Relaxed structures from a DFT study of Gd on Si's site in GeSi3 (P-4m2)

They can include metastable forms and reference structures, such as a clean host or a free molecule. Learned potentials proposed many of the starting structures, and made any amorphous part.

A periodic cell (GdGe24Si71, charge +1), relaxed in r2SCAN:
96
Lattice="7.7711 0 -10.9852 3.8855 11.6566 -5.4926 7.7711 3.8855 10.9852" pbc="T T T"
Si 9.687 9.717 -13.688
Si 9.726 7.764 -12.367
Si 9.72 11.703 -12.405
Si 13.597 11.694 -12.423
Ge 11.675 7.773 -10.977
Ge 7.778 7.852 -10.975
Ge 11.665 11.66 -11.004
Gd 7.772 1.938 -10.505
Si 11.661 5.835 -9.577
Si 11.671 9.724 -9.59
Si 7.809 9.772 -9.577
Si 15.519 13.583 -9.611
Si 7.773 6.002 -9.446
Si 9.676 1.946 -8.321
Si 5.851 9.685 -8.269
Si 9.754 5.833 -8.195
Si 9.743 9.719 -8.229
Si 13.606 9.712 -8.238
Si 13.599 13.596 -8.241
Si 5.84 3.838 -6.912
Si 9.718 3.848 -6.92
Si 5.843 7.773 -6.876
Si 9.739 7.78 -6.872
Si 13.6 7.77 -6.895
Si 5.891 11.618 -6.908
Si 9.723 11.662 -6.896
Si 13.597 11.655 -6.901
Ge 3.899 0.031 -5.495
Ge 3.898 3.851 -5.501
Ge 7.782 3.875 -5.506
Ge 11.654 3.884 -5.497
Ge 3.889 7.693 -5.492
Ge 7.791 7.764 -5.481
Ge 11.68 7.774 -5.466
Ge 7.807 11.657 -5.456
Ge 11.662 11.671 -5.494
Ge 15.535 11.655 -5.494
Si 3.892 1.943 -4.059
Si 7.777 1.937 -4.098
Si 3.919 5.77 -4.089
Si 7.785 5.812 -4.095
Si 11.662 5.819 -4.073
Si 7.783 9.699 -4.08
Si 11.645 9.731 -4.098
Si 15.548 9.709 -4.095
Si 11.68 13.6 -4.084
Si 15.548 13.585 -4.079
Si 3.893 9.539 -3.958
Si 1.964 5.851 -2.778
Si 13.593 9.751 -2.775
Si 5.844 1.945 -2.74
Si 5.852 5.819 -2.739
Si 9.721 5.824 -2.738
Si 13.633 5.826 -2.737
Si 5.87 9.705 -2.706
Si 9.722 9.713 -2.736
Si 9.75 13.599 -2.743
Si 13.61 13.605 -2.737
Si 13.547 3.84 -1.426
Si 2.005 3.918 -1.415
Si 5.845 3.882 -1.396
Si 9.719 3.88 -1.404
Si 5.852 7.755 -1.386
Si 9.717 7.767 -1.4
Si 13.552 7.81 -1.423
Si 9.712 11.658 -1.402
Si 13.603 11.667 -1.39
Ge 15.55 8.426 -0.268
Ge 3.922 3.877 0.034
Ge 7.784 3.883 0.01
Ge 11.637 3.887 0.034
Ge 7.786 7.766 0.02
Ge 11.639 7.761 0.034
Ge 7.756 11.643 -0.021
Ge 11.652 11.656 0
Si 3.908 1.939 1.449
Si 7.76 5.822 1.409
Si 7.773 9.716 1.404
Si 11.651 9.721 1.409
Si 11.66 13.599 1.402
Si 11.647 5.824 1.451
Si 9.688 5.825 2.75
Si 13.65 5.827 2.669
Si 9.693 13.561 2.707
Si 5.826 5.827 2.753
Si 9.709 9.708 2.752
Si 13.562 9.706 2.788
Si 5.829 3.884 4.091
Si 9.723 3.891 4.098
Si 9.721 7.763 4.093
Si 9.71 11.647 4.097
Ge 11.659 14.879 5.216
Ge 7.774 3.877 5.487
Ge 7.775 7.774 5.485
Si 7.774 5.825 6.879
Si 9.685 5.827 8.251

A periodic cell (GdGe24Si71, atomic moments summing to 0.5 μB), relaxed in r2SCAN:
96
Lattice="7.7711 0 -10.9852 3.8855 11.6566 -5.4926 7.7711 3.8855 10.9852" pbc="T T T"
Si 9.725 7.762 -12.399
Si 9.685 11.685 -12.386
Si 13.609 11.67 -12.402
Ge 11.662 7.77 -10.989
Ge 11.652 11.658 -11.008
Gd 7.774 1.584 -10.328
Si 11.646 5.828 -9.588
Si 7.798 9.734 -9.603
Si 11.662 9.72 -9.598
Si 15.51 13.575 -9.627
Si 7.766 5.964 -9.535
Si 9.717 1.925 -8.269
Si 5.859 9.692 -8.275
Si 9.719 5.83 -8.23
Si 9.727 9.713 -8.247
Si 13.6 9.711 -8.247
Si 5.914 11.652 -6.951
Si 5.835 3.855 -6.925
Si 9.71 3.86 -6.926
Si 5.828 7.773 -6.888
Si 9.721 7.772 -6.896
Si 13.593 7.769 -6.903
Si 9.714 11.661 -6.914
Si 13.595 11.655 -6.909
Ge 3.876 0.014 -5.478
Ge 7.773 3.876 -5.514
Ge 11.643 3.884 -5.508
Ge 3.885 7.701 -5.479
Ge 7.777 7.761 -5.496
Ge 11.659 7.775 -5.489
Ge 7.802 11.665 -5.465
Ge 11.651 11.669 -5.511
Ge 15.534 11.652 -5.5
Si 3.879 1.948 -4.081
Si 7.766 1.938 -4.104
Si 3.905 5.766 -4.097
Si 7.774 5.813 -4.101
Si 11.657 5.824 -4.091
Si 7.776 9.701 -4.094
Si 11.643 9.732 -4.114
Si 15.543 9.71 -4.095
Si 11.679 13.599 -4.095
Si 15.544 13.59 -4.093
Si 3.881 9.615 -4.005
Si 5.827 1.948 -2.754
Si 9.706 1.939 -2.76
Si 9.715 5.829 -2.751
Si 13.614 5.868 -2.751
Si 13.58 9.74 -2.783
Si 9.748 13.6 -2.754
Si 5.838 5.816 -2.748
Si 5.853 9.714 -2.73
Si 9.717 9.715 -2.75
Si 13.609 13.602 -2.747
Si 17.457 13.611 -2.719
Si 13.514 3.881 -1.463
Si 1.939 3.936 -1.402
Si 5.827 3.881 -1.402
Si 9.71 3.883 -1.415
Si 5.834 7.762 -1.407
Si 9.717 7.77 -1.405
Si 13.59 7.828 -1.415
Si 9.71 11.658 -1.409
Si 13.6 11.661 -1.406
Ge 15.53 8.081 -0.061
Ge 3.886 3.878 0.007
Ge 7.771 3.882 -0.003
Ge 11.629 3.898 0.027
Ge 7.773 7.768 -0.001
Ge 11.655 7.766 0.008
Ge 7.762 11.623 -0.013
Ge 11.652 11.657 -0.005
Ge 15.553 11.713 -0.02
Si 3.908 1.949 1.438
Si 7.747 5.824 1.396
Si 11.631 5.836 1.441
Si 7.778 9.703 1.409
Si 11.655 9.716 1.402
Si 11.655 13.601 1.398
Si 5.813 5.827 2.74
Si 9.674 5.828 2.74
Si 13.597 5.811 2.715
Si 9.675 13.579 2.7
Si 9.716 9.71 2.751
Si 13.585 9.716 2.759
Si 5.822 3.885 4.083
Si 9.716 3.89 4.088
Si 9.714 7.765 4.087
Si 9.709 11.656 4.09
Ge 11.657 14.601 4.888
Ge 7.768 3.88 5.48
Ge 11.668 7.741 5.47
Ge 7.768 7.775 5.482
Si 7.769 5.826 6.877
Si 9.691 5.868 8.24
Si 9.736 9.72 8.204

A periodic cell (GdGe12Si35, charge -1), relaxed in r2SCAN:
48
Lattice="-3.8855 -7.7711 -5.4926 3.8855 -7.7711 5.4926 -7.7711 3.8855 5.4926" pbc="T T T"
Si -2.008 -5.824 -2.776
Si -1.923 -9.648 -2.714
Si -5.886 -5.749 -2.579
Si -1.907 -11.581 -1.412
Si -1.899 -7.703 -1.383
Si -1.934 -3.903 -1.411
Si -5.852 -7.715 -1.315
Si -5.833 -3.812 -1.315
Ge -3.826 -11.612 0.039
Ge -3.849 -7.718 0.026
Ge -3.84 -3.834 0.03
Ge -7.788 -7.751 0.077
Ge 0.01 -7.815 0.06
Ge -0.013 -3.944 0.06
Ge -7.745 -3.8 0.099
Gd -0.27 -14.308 0.893
Si -0.002 -9.789 1.391
Si -3.849 -9.659 1.428
Si 0.007 -5.883 1.45
Si -7.75 -5.781 1.439
Si -3.842 -5.77 1.425
Si -7.775 -1.883 1.508
Si -3.849 -1.912 1.451
Si 0.009 -1.949 1.471
Si 1.926 -9.735 2.733
Si -1.915 -9.684 2.782
Si -5.803 -9.613 2.765
Si -1.919 -5.793 2.809
Si 1.946 -5.78 2.785
Si -5.78 -5.748 2.762
Si -5.801 -1.88 2.789
Si -1.926 -1.882 2.82
Si 1.885 -7.771 4.048
Si -5.733 -11.547 4.092
Si -5.804 -7.672 4.086
Si -1.919 -7.74 4.136
Si -5.822 -3.828 4.124
Si -1.903 -3.841 4.143
Si -5.827 0.057 4.132
Ge -7.731 2.758 4.673
Ge -7.735 -7.785 5.468
Ge -3.873 -7.753 5.53
Ge -3.869 -3.853 5.518
Ge 0.026 -7.736 5.561
Si -3.876 -5.795 6.909
Si -3.883 -1.924 6.944
Si 0.027 -5.783 6.956
Si -1.934 -5.764 8.263

A periodic cell (GdGe24Si71, charge -1), relaxed in r2SCAN:
96
Lattice="7.7711 0 -10.9852 3.8855 11.6566 -5.4926 7.7711 3.8855 10.9852" pbc="T T T"
Si 9.701 9.721 -13.714
Si 9.701 7.758 -12.394
Si 9.675 11.702 -12.396
Si 13.627 11.677 -12.398
Ge 11.644 7.761 -10.995
Ge 11.651 11.665 -11.02
Gd 7.739 1.067 -9.836
Si 7.752 5.723 -9.622
Si 11.628 5.817 -9.592
Si 7.776 9.645 -9.624
Si 11.655 9.72 -9.607
Si 15.517 13.576 -9.616
Si 9.68 5.799 -8.264
Si 5.859 9.717 -8.258
Si 9.708 9.695 -8.269
Si 13.593 9.704 -8.254
Si 13.59 13.588 -8.254
Si 9.817 1.972 -8.213
Si 5.793 3.901 -6.878
Si 9.721 3.886 -6.889
Si 5.824 7.767 -6.906
Si 9.699 7.753 -6.929
Si 13.584 7.765 -6.904
Si 9.706 11.643 -6.916
Si 5.895 11.694 -6.941
Si 13.597 11.65 -6.907
Ge 7.761 3.874 -5.509
Ge 11.644 3.888 -5.488
Ge 3.885 7.66 -5.478
Ge 7.767 7.753 -5.509
Ge 11.633 7.762 -5.516
Ge 11.649 11.648 -5.515
Ge 15.54 11.646 -5.499
Ge 7.788 11.668 -5.474
Si 3.879 1.906 -4.105
Si 7.761 1.938 -4.099
Si 3.866 5.744 -4.052
Si 7.763 5.816 -4.096
Si 11.651 5.835 -4.095
Si 3.878 9.608 -4.056
Si 7.766 9.702 -4.104
Si 11.638 9.711 -4.111
Si 15.527 9.716 -4.082
Si 11.692 13.585 -4.093
Si 15.551 13.598 -4.097
Si 5.815 1.929 -2.762
Si 9.708 5.823 -2.754
Si 13.58 5.878 -2.757
Si 9.704 9.704 -2.755
Si 13.57 9.714 -2.76
Si 9.765 13.592 -2.751
Si 5.823 5.804 -2.745
Si 5.837 9.711 -2.742
Si 17.473 9.701 -2.739
Si 13.619 13.589 -2.749
Si 1.895 3.898 -1.386
Si 5.816 3.869 -1.403
Si 9.705 3.879 -1.41
Si 13.51 3.933 -1.444
Si 5.818 7.761 -1.407
Si 9.705 7.766 -1.403
Si 13.612 7.8 -1.395
Si 9.714 11.65 -1.408
Si 13.594 11.649 -1.406
Ge 3.866 3.87 -0.011
Ge 7.763 3.865 -0.005
Ge 11.621 3.909 0.028
Ge 15.516 7.592 0.034
Ge 7.76 7.754 -0.003
Ge 11.65 7.77 -0.006
Ge 7.771 11.616 -0.003
Ge 15.541 11.573 -0.017
Ge 11.65 11.66 0.002
Ge 15.525 15.492 -0.003
Si 3.943 1.954 1.431
Si 7.723 5.813 1.401
Si 11.58 5.854 1.439
Si 7.778 9.694 1.412
Si 11.648 9.714 1.406
Si 11.65 13.611 1.414
Si 5.79 5.817 2.738
Si 13.599 9.705 2.737
Si 9.676 13.608 2.729
Si 9.642 5.824 2.75
Si 13.485 5.89 2.771
Si 9.711 9.703 2.757
Si 5.816 3.881 4.089
Si 9.701 3.88 4.083
Si 9.697 7.765 4.103
Si 9.711 11.66 4.09
Ge 11.644 14.438 4.679
Ge 7.761 3.879 5.486
Ge 11.641 7.727 5.502
Ge 7.751 7.771 5.497
Si 7.761 5.826 6.896
Si 9.715 5.866 8.227

A periodic cell (GdGe12Si35, charge -1), relaxed in r2SCAN:
48
Lattice="-3.8855 -7.7711 -5.4926 3.8855 -7.7711 5.4926 -7.7711 3.8855 5.4926" pbc="T T T"
Si -1.945 -9.693 -2.723
Si -5.871 -5.811 -2.711
Si -1.865 -5.826 -2.624
Si -2.031 -11.689 -1.424
Si -1.911 -7.776 -1.351
Si -5.834 -7.741 -1.382
Si -5.878 -3.898 -1.349
Si -1.887 -3.883 -1.344
Ge -0.034 -15.49 -0.009
Ge -7.768 -7.762 0.034
Ge -3.879 -7.749 0.02
Ge -3.874 -3.857 -0.001
Ge -0.003 -7.692 0.096
Ge -7.803 -3.861 0.057
Ge 0.015 -3.794 0.089
Gd 0.083 -12.861 0.978
Si -3.895 -9.7 1.418
Si -7.766 -5.82 1.43
Si -3.867 -5.79 1.396
Si -3.855 -1.938 1.43
Si 0.017 -1.827 1.417
Si -0.023 -9.696 1.479
Si -0.013 -5.741 1.462
Si -7.748 -1.946 1.502
Si -5.835 -9.769 2.763
Si 1.93 -9.756 2.767
Si -1.982 -9.728 2.809
Si 1.927 -5.87 2.784
Si -5.801 -5.822 2.757
Si -1.958 -5.807 2.79
Si -5.784 -1.939 2.788
Si -1.917 -1.907 2.767
Si -5.852 -11.707 4.104
Si -5.766 -7.806 4.064
Si -1.951 -7.768 4.123
Si 1.933 -7.823 4.086
Si -5.849 -3.88 4.125
Si -1.957 -3.858 4.112
Si -5.838 0 4.131
Ge -7.795 -6.633 4.686
Ge 0.006 -7.766 5.52
Ge -3.904 -3.872 5.524
Ge -0.033 -3.896 5.549
Ge -3.883 -7.791 5.56
Si -3.915 -5.826 6.913
Si -0.028 -5.841 6.944
Si -3.905 -1.936 6.926
Si -1.967 -5.857 8.252

A periodic cell (GdGe24Si71, charge -1), relaxed in r2SCAN:
96
Lattice="7.7711 0 -10.9852 3.8855 11.6566 -5.4926 7.7711 3.8855 10.9852" pbc="T T T"
Si 9.749 9.714 -13.74
Si 9.722 7.768 -12.396
Si 9.708 11.64 -12.379
Si 13.641 11.611 -12.346
Ge 11.66 7.766 -10.991
Ge 7.785 7.878 -10.967
Ge 11.664 11.644 -10.989
Ge 7.774 0.198 -10.922
Gd 7.836 2.847 -9.782
Si 11.649 5.819 -9.587
Si 11.666 9.703 -9.581
Si 15.55 13.59 -9.578
Si 7.769 5.93 -9.549
Si 7.774 9.791 -9.547
Si 9.858 1.848 -8.184
Si 5.815 5.798 -8.217
Si 9.724 5.792 -8.226
Si 5.84 9.711 -8.224
Si 9.727 9.709 -8.231
Si 13.61 9.702 -8.234
Si 13.606 13.589 -8.238
Si 5.794 3.831 -6.892
Si 9.756 3.821 -6.894
Si 5.836 7.766 -6.898
Si 9.714 7.752 -6.895
Si 13.598 7.759 -6.892
Si 5.797 11.63 -6.867
Si 13.612 11.646 -6.893
Si 9.716 11.654 -6.897
Ge 3.895 0.032 -5.484
Ge 3.883 3.933 -5.466
Ge 7.776 3.857 -5.517
Ge 11.677 3.89 -5.476
Ge 3.907 7.841 -5.489
Ge 7.774 7.758 -5.488
Ge 11.654 7.768 -5.491
Ge 7.773 11.649 -5.496
Ge 15.554 11.639 -5.481
Ge 11.659 11.667 -5.509
Si 7.778 1.928 -4.092
Si 3.892 1.973 -4.096
Si 7.787 5.802 -4.101
Si 11.675 5.828 -4.081
Si 3.909 5.894 -4.1
Si 7.772 9.706 -4.088
Si 11.637 9.73 -4.116
Si 15.542 9.695 -4.071
Si 3.902 9.823 -4.123
Si 11.709 13.594 -4.089
Si 15.569 13.591 -4.084
Si 5.83 1.935 -2.754
Si 1.975 5.817 -2.753
Si 5.845 5.822 -2.753
Si 5.826 9.711 -2.754
Si 9.714 9.706 -2.752
Si 13.569 9.691 -2.755
Si 1.962 1.889 -2.748
Si 9.726 5.814 -2.749
Si 13.605 5.777 -2.741
Si 9.789 13.581 -2.74
Si 13.633 13.589 -2.739
Si 2.022 3.836 -1.436
Si 5.839 3.874 -1.409
Si 9.729 3.875 -1.4
Si 13.638 3.856 -1.38
Si 13.52 7.717 -1.429
Si 5.831 7.766 -1.413
Si 9.707 7.761 -1.408
Si 9.731 11.64 -1.393
Si 13.611 11.641 -1.399
Ge 15.536 8.86 -0.808
Ge 3.917 3.85 0.033
Ge 7.781 3.88 -0.001
Ge 11.671 3.878 0.003
Ge 11.623 7.737 0.032
Ge 7.766 7.769 0.002
Ge 7.798 11.627 0.034
Ge 11.672 11.651 0.008
Si 3.969 1.908 1.441
Si 7.737 5.822 1.401
Si 11.589 5.799 1.44
Si 7.798 9.693 1.43
Si 11.66 9.701 1.405
Si 11.661 13.586 1.422
Si 5.809 5.816 2.75
Si 9.657 5.813 2.755
Si 13.501 5.774 2.761
Si 9.732 9.696 2.772
Si 9.711 13.586 2.758
Si 5.843 3.871 4.094
Si 9.717 3.875 4.101
Si 9.721 7.754 4.104
Si 9.729 11.649 4.101
Ge 7.779 3.874 5.509
Ge 7.773 7.767 5.496
Si 7.781 5.823 6.904

A periodic cell (GdGe24Si71, charge +1), relaxed in r2SCAN:
96
Lattice="7.7711 0 -10.9852 3.8855 11.6566 -5.4926 7.7711 3.8855 10.9852" pbc="T T T"
Si 9.72 7.765 -12.384
Si 13.589 11.7 -12.427
Si 9.716 11.488 -12.277
Ge 11.666 7.773 -10.987
Ge 11.697 11.648 -10.958
Ge 7.743 0.151 -10.915
Gd 7.106 2.592 -9.561
Si 11.643 5.832 -9.588
Si 7.789 5.88 -9.574
Si 11.656 9.703 -9.568
Si 15.526 13.592 -9.599
Si 7.74 9.708 -9.52
Si 9.626 1.97 -8.296
Si 9.725 5.817 -8.217
Si 9.71 9.718 -8.226
Si 13.596 9.707 -8.23
Si 13.601 13.597 -8.235
Si 9.737 3.854 -6.896
Si 5.841 7.756 -6.893
Si 9.707 7.772 -6.894
Si 13.586 7.767 -6.893
Si 9.69 11.662 -6.89
Si 13.588 11.653 -6.897
Si 5.799 3.901 -6.815
Si 5.78 11.641 -6.849
Ge 7.8 3.876 -5.477
Ge 11.654 3.901 -5.471
Ge 7.774 7.769 -5.483
Ge 11.647 7.771 -5.489
Ge 7.75 11.664 -5.482
Ge 11.641 11.672 -5.504
Ge 15.535 11.656 -5.502
Si 3.886 1.934 -4.093
Si 7.766 1.936 -4.075
Si 7.773 5.829 -4.083
Si 11.668 5.839 -4.077
Si 3.909 5.901 -4.103
Si 7.759 9.715 -4.083
Si 11.626 9.727 -4.111
Si 15.538 9.714 -4.098
Si 3.891 9.776 -4.136
Si 11.637 13.603 -4.091
Si 15.53 13.585 -4.083
Si 5.807 9.738 -2.756
Si 13.573 9.751 -2.782
Si 13.581 13.601 -2.754
Si 17.494 13.56 -2.782
Si 5.821 1.943 -2.744
Si 5.834 5.844 -2.741
Si 9.724 5.817 -2.744
Si 13.611 5.799 -2.744
Si 9.707 9.715 -2.739
Si 2.126 3.882 -1.536
Si 13.578 7.785 -1.461
Si 5.843 3.891 -1.411
Si 9.718 3.881 -1.396
Si 13.631 3.856 -1.399
Si 5.834 7.794 -1.413
Si 9.716 7.757 -1.406
Si 9.694 11.661 -1.403
Si 13.578 11.664 -1.404
Ge 15.682 8.264 -0.445
Ge 3.93 3.876 0.022
Ge 7.775 3.886 -0.002
Ge 11.673 3.853 -0.011
Ge 7.771 7.776 0.003
Ge 11.668 7.777 0.023
Ge 7.741 11.653 -0.016
Ge 11.638 11.662 -0.003
Ge 15.526 11.714 -0.014
Ge 15.497 15.504 0.041
Si 3.845 1.939 1.428
Si 7.717 5.828 1.395
Si 11.567 5.792 1.407
Si 7.758 9.719 1.399
Si 11.635 9.724 1.405
Si 11.638 13.592 1.412
Si 5.808 1.943 2.74
Si 9.694 9.719 2.748
Si 13.578 9.688 2.73
Si 9.683 13.594 2.732
Si 5.798 5.821 2.758
Si 9.634 5.831 2.76
Si 13.565 13.593 2.774
Si 13.03 5.708 3.23
Si 5.813 3.876 4.095
Si 9.696 3.877 4.091
Si 9.695 7.78 4.088
Si 9.709 11.662 4.082
Ge 7.756 3.875 5.496
Ge 7.755 7.768 5.493
Ge 11.596 7.808 5.544
Ge 11.659 11.699 5.467
Si 7.772 5.823 6.888
Si 9.713 5.771 8.224
Si 9.74 9.75 8.19

A periodic cell (GdGe24Si71, charge +1), relaxed in r2SCAN:
96
Lattice="7.7711 0 -10.9852 3.8855 11.6566 -5.4926 7.7711 3.8855 10.9852" pbc="T T T"
Si 9.724 9.703 -13.73
Si 9.721 7.781 -12.382
Si 9.649 11.578 -12.307
Si 13.669 11.591 -12.288
Ge 11.657 7.776 -10.983
Ge 11.653 11.657 -10.989
Ge 7.775 0.329 -10.764
Si 7.762 5.879 -9.658
Si 11.642 5.831 -9.589
Si 11.657 9.72 -9.579
Si 7.722 9.733 -9.507
Si 15.571 13.614 -9.514
Gd 7.738 3.187 -8.712
Si 9.706 5.805 -8.255
Si 9.974 1.754 -8.201
Si 9.711 9.7 -8.243
Si 13.597 9.716 -8.23
Si 5.787 9.759 -8.157
Si 9.807 3.85 -6.858
Si 5.825 7.783 -6.878
Si 9.697 7.761 -6.893
Si 13.576 7.779 -6.887
Si 9.713 11.655 -6.911
Si 13.596 11.665 -6.896
Si 5.706 3.861 -6.835
Si 5.774 11.736 -6.789
Ge 7.763 3.863 -5.503
Ge 7.767 7.776 -5.486
Ge 11.639 7.777 -5.49
Ge 3.898 7.879 -5.469
Ge 7.787 11.651 -5.499
Ge 11.646 11.677 -5.514
Ge 15.535 11.675 -5.489
Ge 11.72 3.872 -5.449
Si 3.884 1.942 -4.077
Si 7.765 1.934 -4.085
Si 7.769 5.832 -4.099
Si 11.643 5.844 -4.083
Si 3.894 5.923 -4.082
Si 7.77 9.725 -4.077
Si 15.525 9.742 -4.087
Si 11.619 9.751 -4.113
Si 3.903 9.871 -4.054
Si 11.706 13.609 -4.091
Si 15.557 13.616 -4.082
Si 13.584 5.832 -2.755
Si 13.555 9.767 -2.788
Si 17.494 9.768 -2.784
Si 5.822 1.945 -2.746
Si 9.707 1.948 -2.744
Si 5.833 5.823 -2.745
Si 9.705 5.823 -2.746
Si 5.842 9.706 -2.723
Si 9.707 9.722 -2.738
Si 9.801 13.596 -2.729
Si 13.624 13.62 -2.74
Si 2.01 3.927 -1.506
Si 13.515 7.826 -1.499
Si 5.825 3.887 -1.397
Si 9.697 3.887 -1.401
Si 5.833 7.765 -1.395
Si 9.7 7.778 -1.398
Si 9.728 11.662 -1.377
Si 13.575 11.683 -1.4
Si 13.647 3.986 -1.288
Ge 15.537 7.761 -0.325
Ge 3.879 3.883 0.001
Ge 7.763 3.897 0.01
Ge 11.634 3.891 -0.001
Ge 7.767 7.784 0.017
Ge 11.645 7.777 0.003
Ge 11.658 11.678 0.033
Ge 15.527 11.726 -0.02
Ge 7.832 11.645 0.084
Ge 15.49 15.519 0.059
Si 4.025 1.935 1.391
Si 7.707 5.842 1.412
Si 11.5 5.83 1.398
Si 11.645 9.721 1.413
Si 11.65 13.631 1.447
Si 7.796 9.707 1.458
Si 13.587 9.701 2.748
Si 13.31 5.639 2.798
Si 5.788 5.834 2.757
Si 9.614 5.846 2.767
Si 9.731 9.733 2.791
Si 9.742 13.666 2.829
Si 5.85 3.89 4.09
Si 9.7 3.902 4.103
Si 9.677 7.79 4.114
Si 9.723 11.7 4.127
Ge 7.771 3.897 5.514
Ge 7.739 7.789 5.509
Ge 11.572 7.805 5.562
Si 7.765 5.848 6.905
Si 9.717 5.816 8.232

A periodic cell (GdGe12Si35, charge +1), relaxed in r2SCAN:
48
Lattice="-3.8855 -7.7711 -5.4926 3.8855 -7.7711 5.4926 -7.7711 3.8855 5.4926" pbc="T T T"
Gd -3.261 -6.389 -4.329
Si -5.703 -5.875 -2.812
Si -5.809 -3.936 -1.454
Si -1.94 -11.597 -1.425
Si -5.831 -7.744 -1.397
Si -1.906 -7.735 -1.345
Si -1.926 -3.72 -1.306
Ge -3.866 -11.656 -0.003
Ge -0.027 -11.67 -0.028
Ge -7.75 -7.783 0.016
Ge -3.894 -7.76 0.012
Ge -7.742 -3.897 0.011
Ge -3.91 -3.872 0.021
Si -0.042 -9.772 1.358
Si -3.878 -9.718 1.394
Si -7.739 -5.835 1.398
Si -3.861 -5.821 1.399
Si -0.008 -5.821 1.406
Si -7.691 -1.919 1.412
Si -3.849 -1.937 1.406
Si 0.028 -1.914 1.489
Si -5.839 -9.695 2.723
Si -1.944 -9.737 2.744
Si -5.797 -5.824 2.732
Si -9.654 -5.754 2.757
Si -1.936 -5.83 2.759
Si -5.765 -1.948 2.773
Si -1.948 -1.93 2.787
Si -9.306 -1.798 3.102
Si 1.798 -7.769 3.948
Si -5.765 -11.698 4.004
Si -5.844 -7.756 4.071
Si -1.935 -7.794 4.073
Si -5.816 -3.9 4.087
Si -1.926 -3.889 4.094
Si -5.787 0.011 4.087
Ge -7.864 3.235 4.974
Ge -3.888 -7.77 5.468
Ge -0.014 -7.779 5.5
Ge -7.73 -3.882 5.526
Ge -3.873 -3.892 5.486
Ge -7.709 0.055 5.527
Si -3.878 -5.84 6.864
Si 0.092 -5.833 6.878
Si -3.896 -1.957 6.884
Si -5.873 -5.848 8.132
Si -1.887 -5.878 8.161
Si -5.827 -1.875 8.216

A periodic cell (GdGe24Si71, atomic moments summing to 0.5 μB), relaxed in r2SCAN:
96
Lattice="7.7711 0 -10.9852 3.8855 11.6566 -5.4926 7.7711 3.8855 10.9852" pbc="T T T"
Si 9.726 9.729 -13.74
Si 9.714 7.777 -12.41
Si 9.676 11.679 -12.399
Si 13.617 11.591 -12.336
Ge 7.78 7.77 -11
Ge 11.646 7.778 -10.992
Ge 7.763 11.643 -10.973
Ge 11.621 11.665 -10.988
Ge 7.788 3.819 -10.929
Si 7.777 5.818 -9.621
Si 11.664 5.837 -9.584
Si 7.775 9.698 -9.599
Si 11.658 9.716 -9.582
Si 15.51 13.579 -9.621
Gd 8.437 1.576 -9.316
Si 9.709 5.864 -8.267
Si 5.848 5.811 -8.249
Si 9.707 9.727 -8.24
Si 13.601 9.708 -8.236
Si 13.596 13.596 -8.239
Si 10.601 1.993 -7.586
Si 5.803 3.865 -6.904
Si 5.83 7.756 -6.913
Si 9.717 7.785 -6.898
Si 13.603 7.769 -6.894
Si 5.802 11.628 -6.948
Si 9.707 11.671 -6.894
Si 13.598 11.652 -6.899
Si 9.717 3.999 -6.826
Ge 3.889 3.88 -5.48
Ge 7.735 3.886 -5.484
Ge 7.767 7.768 -5.504
Ge 11.658 7.779 -5.498
Ge 7.736 11.636 -5.506
Ge 15.541 11.649 -5.495
Ge 11.657 11.655 -5.493
Ge 11.688 3.943 -5.44
Si 3.88 1.935 -4.09
Si 7.771 1.943 -4.085
Si 3.887 5.818 -4.094
Si 7.773 5.834 -4.087
Si 3.867 9.695 -4.149
Si 7.783 9.705 -4.093
Si 11.67 9.713 -4.092
Si 15.549 9.707 -4.093
Si 11.715 13.598 -4.098
Si 15.563 13.596 -4.102
Si 11.678 5.883 -4.045
Si 1.957 5.835 -2.761
Si 5.817 9.711 -2.796
Si 9.728 9.702 -2.752
Si 9.78 13.599 -2.753
Si 5.82 1.951 -2.749
Si 5.826 5.842 -2.747
Si 9.715 5.834 -2.741
Si 13.618 5.856 -2.735
Si 13.611 9.695 -2.744
Si 13.637 13.595 -2.747
Si 13.486 3.843 -1.521
Si 1.903 3.909 -1.414
Si 5.827 3.893 -1.405
Si 9.705 3.886 -1.407
Si 5.823 7.787 -1.403
Si 9.724 7.769 -1.395
Si 13.647 7.774 -1.368
Si 9.728 11.644 -1.416
Si 13.61 11.647 -1.417
Ge 3.863 3.918 -0.029
Ge 7.768 3.882 -0.005
Ge 11.641 3.887 -0.003
Ge 7.774 7.768 -0.003
Ge 11.677 7.759 -0.003
Ge 7.807 11.597 0.029
Ge 11.67 11.643 -0.007
Si 3.981 1.958 1.361
Si 7.769 5.822 1.396
Si 11.669 5.824 1.407
Si 7.794 9.67 1.445
Si 11.671 9.7 1.4
Si 11.654 13.588 1.39
Si 5.833 5.832 2.744
Si 9.717 5.821 2.731
Si 13.601 5.833 2.735
Si 9.674 13.554 2.684
Si 13.615 13.569 2.717
Si 9.742 9.689 2.761
Si 5.832 3.891 4.087
Si 9.72 3.883 4.083
Si 9.726 7.75 4.096
Si 9.707 11.645 4.078
Ge 11.531 15.379 5.255
Ge 7.777 3.879 5.487
Ge 7.778 7.764 5.49
Ge 11.661 11.619 5.47
Si 7.775 5.822 6.891
Si 9.713 5.839 8.238
